Relaxed surfaces of AsAlSi3Se6 (R3m)

Miller indices refer to the conventional cell with roughly a = 7.5 Å, c = 18.6 Å. A slab's termination, or an adsorbate's site, needn't be the most stable one. Unless it was free, the lattice is the bulk crystal's, which may come from another functional.

A (0001) slab (2 Al, 2 As, 12 Se and 6 Si atoms), relaxed in r2SCAN+rVV10 with the first 11 atoms held:
22
Lattice="7.4384 0 0 -3.7192 6.4419 0 0 0 23.8382" pbc="T T F"
Si 0 2.026 9.735
Si -1.965 5.429 9.735
Si 1.965 5.429 9.735
Se 1.894 1.093 10.647
Se 5.545 1.093 10.647
As 0 4.295 10.65
Se 3.719 4.255 10.647
Al 0 4.295 13.188
Se 3.719 0.134 13.749
Se 1.976 3.154 13.749
Se 5.462 3.154 13.749
Al 0 0 7.4
Se 0 2.293 7.478
Se -1.734 5.295 7.478
Se 1.734 5.295 7.478
Si -1.81 3.249 16.011
Si 1.81 3.249 16.011
Si 0 6.385 16.011
Se 0 2.09 16.839
Se -1.909 5.397 16.839
Se 1.909 5.397 16.839
As 3.719 2.147 17.05

A (11-20) slab (3 Al, 3 As, 18 Se and 9 Si atoms), relaxed in r2SCAN+rVV10:
33
Lattice="7.5655 0 0 0.2519 10.6068 0 0 0 25.3106" pbc="T T F"
Se 2 2.807 6.883
Se 5.827 2.604 7.084
Si 3.902 3.578 7.565
As 0.252 10.522 8.796
Se 4.088 10.524 8.833
Se 4.001 5.343 8.918
Si 5.625 1.255 9.045
Al 1.99 1.399 8.976
Se 2.128 7.995 10.749
Se 5.867 8.128 10.657
Se 1.87 2.84 10.844
Si 3.826 3.889 10.759
Se 5.724 2.625 10.892
Si 7.78 9.302 10.854
Se 0.098 0.103 12.655
Se 0.183 5.289 12.655
As 3.933 5.415 12.655
Si 1.873 6.752 12.655
Al 6.03 6.902 12.655
Se 5.724 2.625 14.419
Se 1.87 2.84 14.467
Si 7.78 9.302 14.457
Si 3.826 3.889 14.552
Se 2.128 7.995 14.562
Se 5.867 8.128 14.653
Si 5.625 1.255 16.265
Al 1.99 1.399 16.335
Se 4.001 5.343 16.393
As 0.252 10.522 16.515
Se 4.088 10.524 16.478
Si 3.902 3.578 17.746
Se 5.827 2.604 18.227
Se 2 2.807 18.427

A (10-14) slab (3 Al, 3 As, 18 Se and 9 Si atoms), relaxed in r2SCAN+rVV10 with the first 17 atoms held:
33
Lattice="7.4384 0 0 0 10.6098 0 0 0 25.3266" pbc="T T F"
Al 3.719 6.732 10.587
Se 1.894 2.617 10.742
Se 5.545 2.617 10.742
Se 1.743 7.985 10.803
Se 5.695 7.985 10.803
Si 0 1.326 10.933
As 3.719 5.242 12.642
Se 0 10.429 12.576
Si 1.755 3.786 12.717
Si 5.684 3.786 12.717
Se 0 5.272 12.667
Al 0 1.337 14.369
Se 1.825 7.832 14.523
Se 5.613 7.832 14.523
Se 1.976 2.59 14.585
Se 5.462 2.59 14.585
Si 3.719 6.541 14.715
Se 1.829 8.197 6.977
Se 5.609 8.197 6.977
Si 3.719 7.165 7.473
Se 3.719 5.294 8.58
As 0 0.236 8.756
Se 3.719 0.164 8.983
Si 1.894 9.37 9.063
Si 5.544 9.37 9.063
Se 3.719 10.583 16.349
Si 1.875 9.184 16.406
Si 5.564 9.184 16.406
As 0 0.03 16.495
Se 3.719 5.119 16.463
Al 3.719 7.013 17.826
Se 1.729 8.02 18.372
Se 5.71 8.02 18.372

A (10-17) slab (5 Al, 5 As, 30 Se and 15 Si atoms), relaxed in r2SCAN+rVV10 with the first 22 atoms held:
55
Lattice="7.4384 0 0 -3.7192 16.2704 0 0 0 27.6091" pbc="T T F"
Se 0 0.679 11.86
Se -1.825 8.925 11.892
Se 1.825 8.925 11.892
Si 3.719 7.714 12.378
As 0 11.92 13.13
Se 3.719 11.955 13.148
Se 1.976 3.841 13.17
Se 5.462 3.841 13.17
Al 0 2.573 13.251
Si -1.965 10.522 13.542
Si 1.965 10.522 13.542
Se 3.719 6.63 14.326
Se -1.894 14.876 14.358
Se 1.894 14.876 14.358
Si 0 13.665 14.844
As 0 1.601 15.596
Se 3.719 1.636 15.614
Se -1.743 9.792 15.636
Se 1.743 9.792 15.636
Al 3.719 8.524 15.717
Si 1.965 0.202 16.008
Si 5.474 0.202 16.008
Se -1.878 13.588 6.96
Se 1.878 13.588 6.96
Si 0 12.655 7.659
As 0 0.225 8.131
Se 3.719 0.242 8.542
Si -1.826 15.132 8.777
Si 1.826 15.132 8.777
Se 0 11.04 9.116
Se 1.88 3.072 9.45
Se 5.559 3.072 9.45
Si 0 1.849 9.934
As 3.719 6.104 10.537
Se -2.015 14.047 10.728
Se 2.015 14.047 10.728
Se 0 6.075 10.75
Al 0 12.861 10.788
Si 1.816 4.694 11.102
Si 5.622 4.694 11.102
Se 1.902 4.553 16.827
Se 5.536 4.553 16.827
Se 0 12.573 16.824
Si 0 3.39 17.293
Al 0 14.634 17.841
Se 0 7.647 17.95
As 3.719 7.755 18.1
Se -1.976 15.769 18.153
Se 1.976 15.769 18.153
Si 1.852 6.312 18.343
Si 5.587 6.312 18.343
Se 0 2.409 19.342
Al 0 4.558 20.24
Se 1.993 5.652 20.536
Se 5.445 5.652 20.536

A (20-25) slab (5 Al, 5 As, 30 Se and 15 Si atoms), relaxed in r2SCAN+rVV10 with the first 22 atoms held:
55
Lattice="7.4384 0 0 -3.7192 16.4452 0 0 0 27.5236" pbc="T T F"
Si 1.755 6.635 11.702
Si 5.684 6.635 11.702
Si 0 14.976 11.84
Se 0 8.092 11.995
As 3.719 8.068 11.963
Se -1.894 16.276 11.95
Se 1.894 16.276 11.95
Al 0 3.872 12.746
Se 0 13.132 13.091
Se 1.976 5.041 13.244
Se 5.462 5.041 13.244
Si 1.965 0.515 14.142
Si 5.474 0.515 14.142
Si 3.719 8.856 14.279
As 0 1.949 14.403
Se 3.719 1.973 14.435
Se -1.825 10.157 14.39
Se 1.825 10.157 14.39
Al 0 14.197 15.186
Se 3.719 7.012 15.531
Se -1.976 15.366 15.684
Se 1.976 15.366 15.684
Se -1.829 12.246 7.121
Se 1.829 12.246 7.121
Si 3.719 11.128 7.371
Se 3.719 9.047 8.012
Si -1.886 12.882 9.426
Si 1.886 12.882 9.426
Se 1.902 5.953 9.476
Se 5.537 5.953 9.476
As 0 14.397 9.471
Se 3.719 14.247 9.721
Si 0 4.856 9.888
Al 3.719 9.973 10.31
Se 0 2.78 10.545
Se -1.717 11.1 10.763
Se 1.717 11.1 10.763
Si -1.891 11.009 16.543
Si 1.891 11.009 16.543
Si 0 2.784 16.712
Se 1.91 4.025 16.809
Se 5.529 4.025 16.809
Se 3.719 12.404 16.814
As 0 12.403 16.929
Al 3.719 8.096 17.645
Se 0 0.989 18.088
Se -1.784 9.415 18.146
Se 1.784 9.415 18.146
Si 1.84 4.955 18.94
Si 5.598 4.955 18.94
Se 0 6.346 19.135
As 3.719 6.337 19.385
Al 0 2.51 19.849
Se 1.982 3.394 20.607
Se 5.457 3.394 20.607
